Relaxed point defects in ZnTiO3 (R3c)

Each is one defect in a periodic cell, named by the atoms that it adds and removes. Nearby atoms may have rearranged, and its site needn't be the most stable one. Unless it was free, the lattice is the bulk crystal's, which may come from another functional.

One Ti vacancy (O48Ti15Zn16, charge -4), loosely relaxed in r2SCAN:
79
Lattice="-5.083 -8.8041 0 -10.1661 0 0 -5.083 -2.9347 -9.167" pbc="T T T"
O -15.898 -10.228 -8.282
O -13.694 -8.656 -8.285
O -8.594 -8.66 -8.268
O -16.161 -7.534 -8.279
O -11.104 -7.461 -8.251
O -8.322 -5.883 -8.254
O -13.37 -5.838 -8.265
O -11.074 -4.27 -8.253
O -8.542 -3.114 -8.261
O -10.868 -10.022 -8.202
O -6.22 -4.398 -8.207
O -13.412 -3.188 -8.207
Zn -17.832 -10.275 -7.669
Zn -12.69 -10.303 -7.667
Zn -15.236 -5.835 -7.671
Zn -10.166 -5.873 -7.525
Ti -10.229 -8.894 -6.903
Ti -15.249 -8.802 -6.886
Ti -7.513 -4.406 -6.907
Ti -12.753 -4.301 -6.906
O -9.169 -10.152 -5.972
O -14.263 -10.124 -5.998
O -16.885 -9.001 -6.002
O -14.599 -7.29 -6.003
O -9.524 -7.279 -6.001
O -11.708 -5.716 -5.994
O -14.37 -4.596 -5.976
O -9.261 -4.613 -6.001
O -6.957 -2.864 -5.973
O -11.82 -8.967 -5.891
O -6.656 -5.749 -5.891
O -12.022 -2.89 -5.893
Zn -7.672 -7.362 -5.333
Zn -12.709 -7.281 -5.33
Zn -10.119 -2.967 -5.332
Zn -5.082 -2.938 -5.292
Ti -10.17 -5.869 -4.663
Ti -12.715 -10.244 -4.572
Ti -5.108 -5.885 -4.572
Ti -12.687 -1.474 -4.571
O -8.315 -8.735 -3.753
O -13.577 -6.045 -3.752
O -8.612 -2.833 -3.754
O -13.38 -8.784 -3.67
O -11.14 -7.194 -3.718
O -6.037 -7.198 -3.677
O -8.535 -6.054 -3.716
O -10.823 -4.365 -3.715
O -5.729 -4.351 -3.668
O -3.533 -2.789 -3.671
O -5.991 -1.668 -3.666
O -11.087 -1.633 -3.672
Zn -10.173 -8.802 -3.017
Zn -12.705 -4.403 -3.019
Zn -7.628 -4.408 -3.019
Zn -15.253 -8.804 -2.671
Ti -12.682 -7.326 -2.318
Ti -7.647 -7.318 -2.317
Ti -10.169 -2.963 -2.318
Ti -5.081 -2.933 -2.225
O -6.759 -8.629 -1.513
O -14.262 -7.44 -1.514
O -9.482 -1.535 -1.515
O -11.682 -8.68 -1.415
O -9.284 -7.517 -1.417
O -12.033 -5.81 -1.419
O -6.975 -5.776 -1.418
O -9.183 -4.282 -1.412
O -4.153 -4.308 -1.371
O -11.841 -3.155 -1.418
O -6.737 -3.054 -1.374
O -4.356 -1.442 -1.374
Zn -10.169 -5.872 -0.713
Zn -2.346 -1.407 -0.652
Zn -7.778 -1.331 -0.652
Zn -5.132 -6.072 -0.65
Ti -7.599 -4.374 -0.002
Ti -2.585 -4.388 -0.003
Ti -5.081 -0.04 -0.001

One interstitial Ti atom (O48Ti17Zn16, charge +5, atomic moments summing to 0.9 μB), relaxed in r2SCAN:
81
Lattice="-5.083 -8.8041 0 -10.1661 0 0 -5.083 -2.9347 -9.167" pbc="T T T"
Ti -17.789 -7.39 -9.084
Ti -12.762 -7.309 -9.084
Ti -10.119 -2.91 -9.081
O -10.821 -10.253 -8.311
O -6.033 -4.23 -8.286
O -13.626 -3.116 -8.319
O -15.856 -10.211 -8.21
O -8.609 -8.698 -8.155
O -13.726 -8.628 -8.204
O -16.168 -7.576 -8.202
O -11.078 -7.551 -8.191
O -13.394 -5.81 -8.154
O -8.244 -5.821 -8.184
O -11.146 -4.245 -8.19
O -8.493 -3.114 -8.155
Zn -17.735 -10.305 -7.667
Zn -12.715 -10.212 -7.663
Zn -15.307 -5.908 -7.656
Zn -10.163 -5.871 -7.566
Zn -5.068 -2.925 -7.151
Ti -15.249 -8.808 -6.832
Ti -10.197 -8.728 -6.828
Ti -7.673 -4.457 -6.806
Ti -12.627 -4.413 -6.848
O -11.819 -9.043 -5.976
O -6.607 -5.718 -5.958
O -12.086 -2.858 -5.979
O -9.353 -10.307 -5.871
O -14.256 -10.139 -5.912
O -16.913 -9.009 -5.929
O -14.594 -7.272 -5.923
O -9.525 -7.294 -5.914
O -11.726 -5.712 -5.912
O -9.263 -4.601 -5.91
O -14.425 -4.37 -5.874
O -6.756 -2.941 -5.853
Zn -12.681 -7.364 -5.3
Zn -7.621 -7.311 -5.287
Zn -10.208 -2.946 -5.289
Ti -5.09 -2.96 -4.711
Ti -7.594 -10.214 -4.579
Ti -15.215 -5.95 -4.573
Ti -7.703 -1.474 -4.573
Ti -10.17 -5.867 -4.519
O -8.305 -8.775 -3.676
O -13.325 -8.749 -3.674
O -6.085 -7.188 -3.674
O -13.603 -6.04 -3.677
O -8.596 -2.816 -3.672
O -11.084 -1.697 -3.679
O -11.147 -7.204 -3.645
O -8.522 -6.072 -3.643
O -10.829 -4.354 -3.637
O -5.716 -4.346 -3.578
O -3.56 -2.794 -3.589
O -5.98 -1.699 -3.576
Zn -15.244 -8.822 -3.326
Zn -10.15 -8.807 -2.932
Zn -12.719 -4.42 -2.923
Zn -7.639 -4.402 -2.931
Ti -12.614 -7.328 -2.293
Ti -7.66 -7.28 -2.276
Ti -10.199 -3.016 -2.283
Ti -5.082 -2.932 -1.971
O -14.356 -7.479 -1.463
O -9.468 -1.429 -1.465
O -6.654 -8.702 -1.449
O -11.688 -8.64 -1.346
O -9.243 -7.546 -1.334
O -12.06 -5.824 -1.338
O -6.995 -5.812 -1.343
O -4.108 -4.301 -1.259
O -9.182 -4.25 -1.33
O -11.805 -3.153 -1.336
O -6.747 -3.106 -1.258
O -4.38 -1.413 -1.256
Zn -10.162 -5.881 -0.685
Zn -7.611 -1.42 -0.657
Zn -5.125 -5.885 -0.636
Zn -2.499 -1.487 -0.622
Ti -15.216 -8.798 -0.491

One interstitial Ti atom (O48Ti17Zn16, charge +3, atomic moments summing to 0.9 μB), loosely relaxed in r2SCAN:
81
Lattice="-5.083 -8.8041 0 -10.1661 0 0 -5.083 -2.9347 -9.167" pbc="T T T"
Ti -7.647 -7.378 -9.088
Ti -12.737 -7.301 -9.089
Ti -10.123 -2.932 -9.09
O -10.815 -10.251 -8.294
O -6.053 -4.248 -8.289
O -13.632 -3.126 -8.293
O -15.854 -10.22 -8.219
O -8.601 -8.701 -8.16
O -13.721 -8.629 -8.221
O -16.173 -7.577 -8.213
O -11.085 -7.543 -8.188
O -13.395 -5.815 -8.158
O -8.262 -5.833 -8.187
O -11.154 -4.248 -8.194
O -8.505 -3.108 -8.155
Zn -17.73 -10.312 -7.67
Zn -12.707 -10.208 -7.668
Zn -15.311 -5.905 -7.671
Zn -10.167 -5.873 -7.57
Zn -5.084 -2.938 -7.103
Ti -15.246 -8.804 -6.844
Ti -10.178 -8.757 -6.829
Ti -12.654 -4.415 -6.831
Ti -7.654 -4.443 -6.826
O -11.813 -9.037 -5.976
O -6.606 -5.721 -5.966
O -12.074 -2.867 -5.977
O -14.254 -10.133 -5.926
O -16.895 -9.009 -5.932
O -14.594 -7.28 -5.932
O -9.517 -7.296 -5.917
O -11.722 -5.724 -5.915
O -9.258 -4.602 -5.918
O -14.388 -4.418 -5.851
O -6.792 -2.941 -5.853
O -9.313 -10.258 -5.848
Zn -12.686 -7.367 -5.3
Zn -7.614 -7.313 -5.299
Zn -10.195 -2.942 -5.298
Ti -5.081 -2.943 -4.673
Ti -7.602 -10.217 -4.575
Ti -15.215 -5.926 -4.573
Ti -7.689 -1.474 -4.574
Ti -10.167 -5.868 -4.536
O -8.295 -8.761 -3.669
O -13.338 -8.744 -3.677
O -6.087 -7.191 -3.679
O -13.604 -6.051 -3.665
O -8.601 -2.811 -3.674
O -11.07 -1.691 -3.677
O -11.147 -7.199 -3.644
O -8.528 -6.063 -3.641
O -10.821 -4.359 -3.639
O -5.742 -4.396 -3.57
O -3.49 -2.786 -3.575
O -6.016 -1.642 -3.566
Zn -15.247 -8.814 -3.304
Zn -10.145 -8.79 -2.92
Zn -12.703 -4.435 -2.916
Zn -7.653 -4.395 -2.918
Ti -12.631 -7.333 -2.288
Ti -7.658 -7.278 -2.286
Ti -10.201 -2.998 -2.284
Ti -5.081 -2.935 -2.064
O -6.658 -8.69 -1.44
O -14.356 -7.497 -1.441
O -9.477 -1.423 -1.446
O -11.705 -8.639 -1.338
O -9.247 -7.537 -1.342
O -12.059 -5.834 -1.342
O -6.998 -5.822 -1.341
O -4.097 -4.295 -1.267
O -9.186 -4.246 -1.337
O -11.791 -3.155 -1.336
O -6.751 -3.114 -1.271
O -4.395 -1.405 -1.271
Zn -10.164 -5.874 -0.684
Zn -5.123 -5.882 -0.652
Zn -2.508 -1.495 -0.651
Zn -7.614 -1.43 -0.656
Ti -15.246 -8.798 -0.431

O in place of one Zn atom (O49Ti16Zn15, charge +2), loosely relaxed in r2SCAN:
80
Lattice="-5.083 -8.8041 0 -10.1661 0 0 -5.083 -2.9347 -9.167" pbc="T T T"
Ti -10.174 -11.73 -9.15
Ti -10.113 -2.961 -9.162
O -15.833 -10.223 -8.291
O -10.864 -10.183 -8.318
O -13.717 -8.609 -8.28
O -11.085 -7.499 -8.272
O -13.351 -5.795 -8.305
O -6.069 -4.273 -8.266
O -11.162 -4.223 -8.26
O -8.615 -8.712 -8.2
O -16.18 -7.535 -8.223
O -8.308 -5.858 -8.244
O -13.625 -3.095 -8.231
O -8.481 -3.13 -8.214
Zn -17.696 -10.291 -7.66
Zn -12.758 -10.217 -7.694
Zn -15.225 -5.908 -7.588
Zn -10.217 -5.822 -7.595
Ti -10.303 -8.651 -7.014
Ti -7.656 -4.597 -7.026
Ti -12.715 -4.393 -6.874
Ti -15.249 -8.834 -6.838
O -9.596 -10.44 -5.954
O -14.176 -10.174 -6.003
O -16.944 -9.095 -6.016
O -9.51 -7.342 -5.977
O -11.687 -5.71 -5.997
O -6.646 -5.731 -5.971
O -14.337 -4.766 -6.046
O -9.203 -4.585 -5.973
O -6.53 -2.705 -6.029
O -11.816 -8.943 -5.945
O -14.609 -7.355 -5.943
O -12.101 -2.887 -5.947
O -5.249 -2.7 -5.579
Zn -7.604 -7.398 -5.304
Zn -12.73 -7.266 -5.262
Zn -10.13 -2.942 -5.313
Ti -10.156 -5.863 -4.566
Ti -5.096 -5.794 -4.562
Ti -12.691 -10.166 -4.479
Ti -12.657 -1.56 -4.497
O -8.295 -8.795 -3.758
O -11.168 -7.171 -3.676
O -6.094 -7.184 -3.708
O -13.613 -6.055 -3.676
O -8.534 -6.066 -3.678
O -10.794 -4.34 -3.695
O -8.576 -2.78 -3.726
O -11.037 -1.656 -3.655
O -13.397 -8.718 -3.641
O -5.732 -4.378 -3.601
O -3.464 -2.78 -3.55
O -6.055 -1.577 -3.517
Zn -7.628 -4.388 -3.055
Zn -15.278 -8.76 -2.992
Zn -10.137 -8.762 -2.999
Zn -12.68 -4.429 -3.004
Ti -12.7 -7.337 -2.256
Ti -7.609 -7.32 -2.312
Ti -10.158 -2.921 -2.264
Ti -5.068 -2.928 -2.317
O -6.625 -8.659 -1.412
O -11.727 -8.631 -1.351
O -9.247 -7.56 -1.415
O -14.343 -7.53 -1.38
O -12.047 -5.815 -1.358
O -6.992 -5.83 -1.39
O -9.181 -4.272 -1.401
O -11.771 -3.147 -1.358
O -6.726 -3.137 -1.385
O -9.502 -1.419 -1.375
O -4.094 -4.259 -1.335
O -4.419 -1.43 -1.339
Zn -5.102 -5.873 -0.819
Zn -2.512 -1.474 -0.837
Zn -10.146 -5.904 -0.709
Zn -7.603 -1.455 -0.725
Ti -7.687 -4.366 -0.069
Ti -12.709 -4.492 -0.003

O in place of one Zn atom (O49Ti16Zn15, charge -2), loosely relaxed in r2SCAN:
80
Lattice="-5.083 -8.8041 0 -10.1661 0 0 -5.083 -2.9347 -9.167" pbc="T T T"
Ti -12.67 -7.297 -9.165
Ti -10.176 -2.955 -9.163
Ti -15.227 -2.948 -9.156
Ti -7.628 -7.328 -9.147
O -6.057 -4.329 -8.399
O -15.89 -10.245 -8.275
O -10.8 -10.22 -8.261
O -13.695 -8.651 -8.293
O -8.599 -8.652 -8.275
O -16.142 -7.538 -8.296
O -11.067 -7.519 -8.25
O -13.353 -5.814 -8.282
O -11.136 -4.274 -8.273
O -8.511 -3.162 -8.343
O -13.602 -3.124 -8.252
O -8.244 -5.821 -8.231
Zn -12.722 -10.25 -7.846
Zn -17.778 -10.253 -7.56
Zn -15.239 -5.904 -7.577
Zn -10.132 -5.863 -7.545
Ti -7.52 -4.409 -6.865
Ti -15.231 -8.809 -6.836
Ti -10.17 -8.847 -6.807
Ti -12.739 -4.396 -6.844
O -7.332 -2.558 -6.141
O -9.11 -10.039 -5.965
O -16.87 -9.017 -5.99
O -14.572 -7.327 -5.972
O -9.495 -7.27 -5.972
O -6.618 -5.845 -5.995
O -11.672 -5.701 -5.979
O -14.274 -4.762 -5.974
O -9.188 -4.584 -5.952
O -6.141 -3.39 -6.014
O -12.051 -2.897 -5.958
O -14.328 -10.078 -5.894
O -11.773 -8.91 -5.886
Zn -7.614 -7.402 -5.306
Zn -12.716 -7.26 -5.288
Zn -10.148 -2.936 -5.297
Ti -10.134 -5.871 -4.583
Ti -5.105 -5.759 -4.585
Ti -2.649 -1.535 -4.597
Ti -12.667 -10.193 -4.512
O -8.268 -8.767 -3.683
O -11.134 -7.167 -3.668
O -6.073 -7.187 -3.697
O -13.607 -6.055 -3.676
O -8.518 -6.054 -3.659
O -10.79 -4.348 -3.695
O -8.583 -2.761 -3.677
O -11.093 -1.681 -3.682
O -13.391 -8.708 -3.645
O -3.496 -2.81 -3.6
O -6.033 -1.616 -3.579
O -5.758 -4.435 -3.53
Zn -15.297 -8.809 -3.092
Zn -10.146 -8.776 -2.986
Zn -12.67 -4.424 -2.994
Zn -7.659 -4.38 -2.976
Ti -5.065 -2.939 -2.363
Ti -12.727 -7.32 -2.275
Ti -7.59 -7.323 -2.305
Ti -10.164 -2.897 -2.307
O -6.616 -8.65 -1.403
O -11.727 -8.641 -1.382
O -14.335 -7.508 -1.361
O -9.243 -7.523 -1.404
O -12.04 -5.809 -1.401
O -9.172 -4.242 -1.41
O -4.082 -4.232 -1.36
O -11.785 -3.129 -1.403
O -6.711 -3.142 -1.374
O -9.482 -1.398 -1.405
O -4.437 -1.423 -1.406
O -6.964 -5.848 -1.348
Zn -2.545 -1.471 -0.757
Zn -10.148 -5.858 -0.713
Zn -5.064 -5.84 -0.697
Zn -7.595 -1.473 -0.73

O in place of one Zn atom (O49Ti16Zn15, charge -4), relaxed in r2SCAN:
80
Lattice="-5.083 -8.8041 0 -10.1661 0 0 -5.083 -2.9347 -9.167" pbc="T T T"
O -8.611 -8.652 -8.351
O -15.909 -10.254 -8.27
O -13.692 -8.71 -8.307
O -16.152 -7.555 -8.302
O -13.372 -5.868 -8.265
O -8.286 -5.821 -8.267
O -11.155 -4.274 -8.304
O -6.08 -4.27 -8.257
O -13.616 -3.174 -8.288
O -10.83 -10.279 -8.24
O -11.062 -7.602 -8.206
O -8.541 -3.118 -8.245
Zn -17.78 -10.293 -7.721
Zn -12.717 -10.261 -7.56
Zn -15.267 -5.9 -7.636
Zn -10.185 -5.89 -7.603
Ti -10.167 -8.853 -6.892
Ti -15.247 -8.794 -6.94
Ti -12.757 -4.405 -6.901
Ti -7.592 -4.355 -6.843
O -8.952 -10.066 -6.251
O -14.3 -10.107 -5.951
O -14.583 -7.329 -5.978
O -9.497 -7.332 -5.989
O -11.716 -5.752 -6.021
O -6.645 -5.728 -5.975
O -14.325 -4.705 -6.012
O -9.283 -4.623 -6.022
O -12.091 -2.935 -5.965
O -11.769 -9.058 -5.916
O -16.766 -8.961 -5.899
O -7.065 -2.889 -5.915
Zn -12.699 -7.356 -5.319
Zn -7.617 -7.352 -5.303
Zn -10.226 -2.944 -5.321
Ti -10.15 -5.88 -4.609
Ti -5.074 -5.688 -4.618
Ti -2.924 -1.595 -4.607
Ti -7.544 -1.572 -4.536
O -4.803 -1.483 -4.066
Zn -15.368 -8.849 -3.985
O -8.758 -2.873 -3.805
O -13.429 -8.73 -3.743
O -8.088 -8.685 -3.7
O -11.18 -7.202 -3.731
O -6.018 -7.118 -3.699
O -13.647 -6.096 -3.694
O -8.529 -6.069 -3.711
O -10.787 -4.434 -3.682
O -11.149 -1.732 -3.684
O -5.804 -4.333 -3.63
O -3.306 -3.081 -3.555
Zn -10.108 -8.669 -3.005
Zn -7.685 -4.407 -2.959
O -6.721 -1.74 -2.956
Zn -12.582 -4.606 -2.925
Ti -5.02 -2.783 -2.613
Ti -10.192 -2.812 -2.351
Ti -12.821 -7.411 -2.314
Ti -7.509 -7.418 -2.308
O -9.251 -7.545 -1.439
O -12.034 -5.869 -1.426
O -6.951 -5.899 -1.384
O -9.139 -4.25 -1.436
O -4.036 -4.219 -1.4
O -9.453 -1.455 -1.361
O -4.426 -1.411 -1.365
O -6.655 -8.704 -1.323
O -11.747 -8.577 -1.338
O -14.352 -7.488 -1.313
O -11.725 -3.126 -1.334
O -6.584 -3.325 -1.234
Zn -7.509 -1.565 -0.976
Zn -10.133 -5.855 -0.777
Zn -5.081 -5.76 -0.787
Zn -2.556 -1.513 -0.702
Ti -2.609 -4.378 -0.062
Ti -15.237 -8.811 -0.033
Ti -7.602 -4.372 -0.042
Ti -5.074 -0.034 -0.024

O in place of one Zn atom (O49Ti16Zn15, charge +1, atomic moments summing to 0.9 μB), loosely relaxed in r2SCAN:
80
Lattice="-5.083 -8.8041 0 -10.1661 0 0 -5.083 -2.9347 -9.167" pbc="T T T"
Ti -17.796 -7.431 -9.161
Ti -10.167 -11.727 -9.143
O -15.84 -10.237 -8.295
O -10.863 -10.188 -8.299
O -13.722 -8.619 -8.287
O -11.082 -7.494 -8.282
O -13.351 -5.812 -8.305
O -6.058 -4.268 -8.262
O -11.157 -4.228 -8.27
O -8.615 -8.714 -8.203
O -16.183 -7.542 -8.228
O -8.298 -5.856 -8.23
O -13.635 -3.101 -8.218
O -8.478 -3.134 -8.228
Zn -17.702 -10.295 -7.656
Zn -12.763 -10.223 -7.685
Zn -15.226 -5.906 -7.579
Zn -10.212 -5.819 -7.597
Ti -10.331 -8.643 -6.993
Ti -7.649 -4.575 -7.019
Ti -12.741 -4.403 -6.86
Ti -15.258 -8.842 -6.838
O -14.186 -10.178 -6.002
O -16.958 -9.093 -6.018
O -11.849 -8.899 -5.962
O -9.503 -7.344 -5.971
O -11.651 -5.709 -6.001
O -6.632 -5.712 -5.967
O -14.259 -4.834 -5.996
O -9.183 -4.569 -5.963
O -12.101 -2.88 -5.951
O -6.605 -2.68 -6.002
O -9.643 -10.393 -5.915
O -14.632 -7.389 -5.935
O -5.259 -2.724 -5.722
Zn -7.593 -7.386 -5.3
Zn -12.753 -7.235 -5.285
Zn -10.144 -2.941 -5.323
Ti -10.161 -5.871 -4.566
Ti -5.085 -5.777 -4.564
Ti -12.681 -10.17 -4.485
Ti -12.66 -1.564 -4.502
O -8.288 -8.803 -3.752
O -11.157 -7.164 -3.663
O -6.093 -7.186 -3.708
O -13.61 -6.062 -3.66
O -8.527 -6.072 -3.684
O -10.794 -4.339 -3.698
O -8.576 -2.769 -3.716
O -11.04 -1.655 -3.652
O -13.387 -8.717 -3.632
O -5.735 -4.38 -3.596
O -3.465 -2.791 -3.562
O -6.052 -1.576 -3.528
Zn -7.634 -4.39 -3.059
Zn -15.273 -8.757 -2.998
Zn -10.13 -8.762 -3
Zn -12.679 -4.43 -2.994
Ti -12.701 -7.341 -2.259
Ti -7.6 -7.322 -2.317
Ti -10.156 -2.917 -2.266
Ti -5.075 -2.928 -2.329
O -6.619 -8.661 -1.411
O -11.723 -8.628 -1.35
O -9.242 -7.557 -1.418
O -14.339 -7.528 -1.37
O -12.044 -5.813 -1.359
O -6.984 -5.838 -1.39
O -9.179 -4.275 -1.409
O -11.766 -3.139 -1.356
O -6.714 -3.146 -1.384
O -9.494 -1.419 -1.375
O -4.088 -4.255 -1.339
O -4.415 -1.435 -1.348
Zn -5.096 -5.867 -0.812
Zn -2.513 -1.47 -0.827
Zn -10.145 -5.905 -0.71
Zn -7.593 -1.464 -0.74
Ti -7.687 -4.363 -0.064
Ti -5.035 -0.032 -0.002

O in place of one Zn atom (O49Ti16Zn15, charge -1, atomic moments summing to 0.9 μB), loosely relaxed in r2SCAN:
80
Lattice="-5.083 -8.8041 0 -10.1661 0 0 -5.083 -2.9347 -9.167" pbc="T T T"
Ti -20.319 -11.729 -9.149
Ti -10.156 -2.95 -9.149
O -6.065 -4.314 -8.355
O -15.889 -10.236 -8.28
O -8.607 -8.653 -8.281
O -13.715 -8.622 -8.315
O -16.156 -7.514 -8.27
O -11.071 -7.539 -8.268
O -13.334 -5.807 -8.306
O -11.133 -4.264 -8.271
O -8.494 -3.126 -8.292
O -10.853 -10.255 -8.221
O -8.276 -5.818 -8.243
O -13.615 -3.12 -8.244
Zn -12.77 -10.207 -7.705
Zn -17.77 -10.26 -7.573
Zn -15.199 -5.892 -7.592
Zn -10.18 -5.884 -7.565
Ti -15.242 -8.806 -6.85
Ti -7.568 -4.535 -6.932
Ti -12.734 -4.393 -6.853
Ti -10.158 -8.85 -6.825
O -14.236 -10.122 -5.989
O -9.103 -10.041 -5.977
O -16.854 -9.017 -5.987
O -14.577 -7.345 -5.955
O -9.513 -7.292 -5.975
O -6.656 -5.827 -5.976
O -11.675 -5.716 -5.988
O -14.261 -4.796 -5.988
O -9.201 -4.595 -5.976
O -5.989 -3.345 -6.029
O -12.046 -2.901 -5.958
O -7.188 -2.773 -5.984
O -11.807 -8.978 -5.925
Zn -7.631 -7.415 -5.279
Zn -12.703 -7.277 -5.305
Zn -10.136 -2.919 -5.301
Ti -10.149 -5.869 -4.584
Ti -5.074 -5.781 -4.571
Ti -2.641 -1.541 -4.596
Ti -12.683 -10.137 -4.477
O -8.263 -8.766 -3.691
O -11.159 -7.173 -3.675
O -6.068 -7.174 -3.69
O -8.528 -6.057 -3.669
O -13.611 -6.043 -3.652
O -10.792 -4.352 -3.697
O -8.592 -2.745 -3.7
O -11.083 -1.678 -3.696
O -13.413 -8.686 -3.624
O -5.773 -4.39 -3.617
O -3.501 -2.803 -3.606
O -6.038 -1.586 -3.585
Zn -15.322 -8.805 -3.056
Zn -10.134 -8.76 -2.981
Zn -12.667 -4.406 -3.002
Zn -7.663 -4.372 -3
Ti -5.071 -2.927 -2.358
Ti -7.597 -7.314 -2.305
Ti -10.173 -2.885 -2.303
Ti -12.725 -7.315 -2.244
O -11.736 -8.631 -1.367
O -6.615 -8.644 -1.401
O -9.248 -7.527 -1.407
O -12.032 -5.795 -1.386
O -6.964 -5.835 -1.374
O -9.174 -4.234 -1.426
O -4.087 -4.228 -1.375
O -11.791 -3.115 -1.39
O -6.711 -3.133 -1.397
O -9.492 -1.394 -1.404
O -4.435 -1.415 -1.4
O -14.342 -7.492 -1.332
Zn -2.545 -1.446 -0.774
Zn -10.132 -5.858 -0.719
Zn -5.079 -5.821 -0.703
Zn -7.603 -1.469 -0.726
Ti -12.699 -4.416 -0.001
Ti -7.591 -4.369 -0.02

O in place of one Zn atom (O49Ti16Zn15, charge -3, atomic moments summing to 0.9 μB), loosely relaxed in r2SCAN:
80
Lattice="-5.083 -8.8041 0 -10.1661 0 0 -5.083 -2.9347 -9.167" pbc="T T T"
O -10.791 -10.282 -8.254
O -15.908 -10.248 -8.275
O -13.696 -8.723 -8.314
O -8.585 -8.663 -8.316
O -16.134 -7.537 -8.323
O -13.364 -5.862 -8.264
O -8.277 -5.827 -8.317
O -11.145 -4.275 -8.326
O -6.068 -4.271 -8.277
O -13.595 -3.168 -8.285
O -8.535 -3.124 -8.283
O -11.051 -7.631 -8.173
Zn -17.786 -10.29 -7.642
Zn -12.689 -10.275 -7.576
Zn -15.26 -5.889 -7.634
Zn -10.17 -5.905 -7.627
Ti -10.149 -8.872 -6.858
Ti -15.216 -8.809 -6.934
Ti -12.744 -4.408 -6.888
Ti -7.581 -4.364 -6.884
O -9.006 -10.094 -6.073
O -9.27 -4.656 -6.052
O -16.795 -8.973 -5.954
O -11.81 -9.044 -6.001
O -14.586 -7.334 -5.964
O -9.498 -7.343 -5.979
O -11.712 -5.754 -6.029
O -6.631 -5.729 -5.995
O -14.31 -4.695 -5.994
O -12.016 -2.932 -5.988
O -7.08 -2.893 -5.961
O -14.28 -10.087 -5.947
Zn -10.129 -2.964 -5.362
Zn -12.688 -7.36 -5.332
Zn -7.617 -7.349 -5.317
Ti -10.174 -5.864 -4.615
Ti -5.073 -5.692 -4.63
Ti -2.674 -1.568 -4.633
Ti -7.429 -1.576 -4.538
O -5.52 -1.42 -4.059
Zn -15.238 -8.821 -3.929
O -8.731 -2.882 -3.84
O -8.187 -8.786 -3.711
O -13.316 -8.75 -3.75
O -11.176 -7.175 -3.728
O -6.055 -7.168 -3.734
O -13.653 -6.058 -3.692
O -8.541 -6.105 -3.718
O -10.832 -4.408 -3.701
O -11.088 -1.687 -3.72
O -5.827 -4.357 -3.615
O -3.454 -2.851 -3.607
Zn -10.072 -8.641 -2.994
Zn -12.678 -4.457 -2.962
Zn -7.72 -4.444 -3.013
O -6.854 -1.932 -2.722
Ti -5.139 -2.847 -2.475
Ti -10.141 -2.836 -2.351
Ti -12.771 -7.369 -2.307
Ti -7.494 -7.407 -2.312
O -9.101 -4.241 -1.453
O -11.724 -8.559 -1.353
O -9.232 -7.529 -1.441
O -6.942 -5.913 -1.384
O -12.026 -5.83 -1.437
O -4.035 -4.234 -1.435
O -11.734 -3.121 -1.405
O -9.45 -1.463 -1.364
O -4.442 -1.389 -1.442
O -6.648 -8.71 -1.347
O -14.334 -7.499 -1.342
O -6.486 -3.368 -1.093
Zn -10.124 -5.845 -0.793
Zn -5.059 -5.786 -0.757
Zn -7.531 -1.529 -0.779
Zn -2.572 -1.52 -0.751
Ti -15.233 -8.811 -0.053
Ti -2.565 -4.404 -0.057
Ti -10.159 -8.806 -0.031
Ti -7.575 -4.404 -0.002

O in place of one Zn atom (O49Ti16Zn15, charge -5, atomic moments summing to 0.9 μB), loosely relaxed in r2SCAN:
80
Lattice="-5.083 -8.8041 0 -10.1661 0 0 -5.083 -2.9347 -9.167" pbc="T T T"
O -15.907 -10.249 -8.267
O -13.687 -8.721 -8.297
O -8.614 -8.637 -8.338
O -16.151 -7.548 -8.285
O -8.288 -5.824 -8.252
O -11.149 -4.283 -8.295
O -13.594 -3.184 -8.286
O -8.554 -3.121 -8.25
O -10.829 -10.256 -8.231
O -11.07 -7.588 -8.205
O -13.379 -5.878 -8.25
O -6.093 -4.248 -8.229
Zn -17.782 -10.289 -7.74
Zn -12.704 -10.286 -7.58
Zn -15.277 -5.88 -7.645
Zn -10.177 -5.9 -7.587
Ti -10.167 -8.883 -6.926
Ti -15.237 -8.792 -6.941
Ti -12.759 -4.393 -6.906
Ti -7.577 -4.378 -6.88
O -8.931 -10.068 -6.251
O -14.575 -7.33 -5.976
O -9.507 -7.333 -5.969
O -11.723 -5.751 -6.013
O -6.638 -5.742 -5.963
O -14.325 -4.702 -6.007
O -9.298 -4.624 -6.003
O -12.075 -2.94 -5.959
O -14.299 -10.105 -5.939
O -11.771 -9.053 -5.908
O -16.758 -8.961 -5.893
O -7.084 -2.901 -5.904
Zn -12.691 -7.359 -5.326
Zn -7.627 -7.359 -5.316
Zn -10.205 -2.95 -5.309
Ti -10.135 -5.875 -4.634
Ti -5.08 -5.688 -4.622
Ti -7.518 -1.57 -4.584
Ti -2.91 -1.6 -4.61
O -4.788 -1.481 -4.072
Zn -15.363 -8.857 -3.991
O -8.766 -2.859 -3.763
O -13.438 -8.719 -3.728
O -8.086 -8.681 -3.705
O -11.187 -7.188 -3.712
O -6.013 -7.122 -3.694
O -13.652 -6.085 -3.69
O -8.525 -6.065 -3.699
O -10.788 -4.433 -3.661
O -11.165 -1.73 -3.684
O -5.807 -4.332 -3.631
O -3.31 -3.088 -3.559
Zn -10.115 -8.669 -3.017
Zn -7.69 -4.396 -2.961
O -6.702 -1.731 -2.967
Zn -12.581 -4.608 -2.92
Ti -5.023 -2.779 -2.619
Ti -12.82 -7.419 -2.358
Ti -10.192 -2.841 -2.371
Ti -7.512 -7.409 -2.316
O -9.25 -7.548 -1.443
O -6.95 -5.896 -1.381
O -12.04 -5.845 -1.401
O -9.15 -4.265 -1.414
O -4.055 -4.215 -1.395
O -9.465 -1.474 -1.35
O -4.424 -1.416 -1.361
O -6.664 -8.696 -1.324
O -11.738 -8.573 -1.325
O -14.349 -7.488 -1.31
O -11.741 -3.113 -1.322
O -6.607 -3.321 -1.239
Zn -7.518 -1.555 -1.035
Zn -10.145 -5.873 -0.78
Zn -5.078 -5.77 -0.774
Zn -2.55 -1.5 -0.684
Ti -15.205 -8.807 -0.088
Ti -2.598 -4.378 -0.084
Ti -7.608 -4.369 -0.039
Ti -5.094 -0.045 -0.033
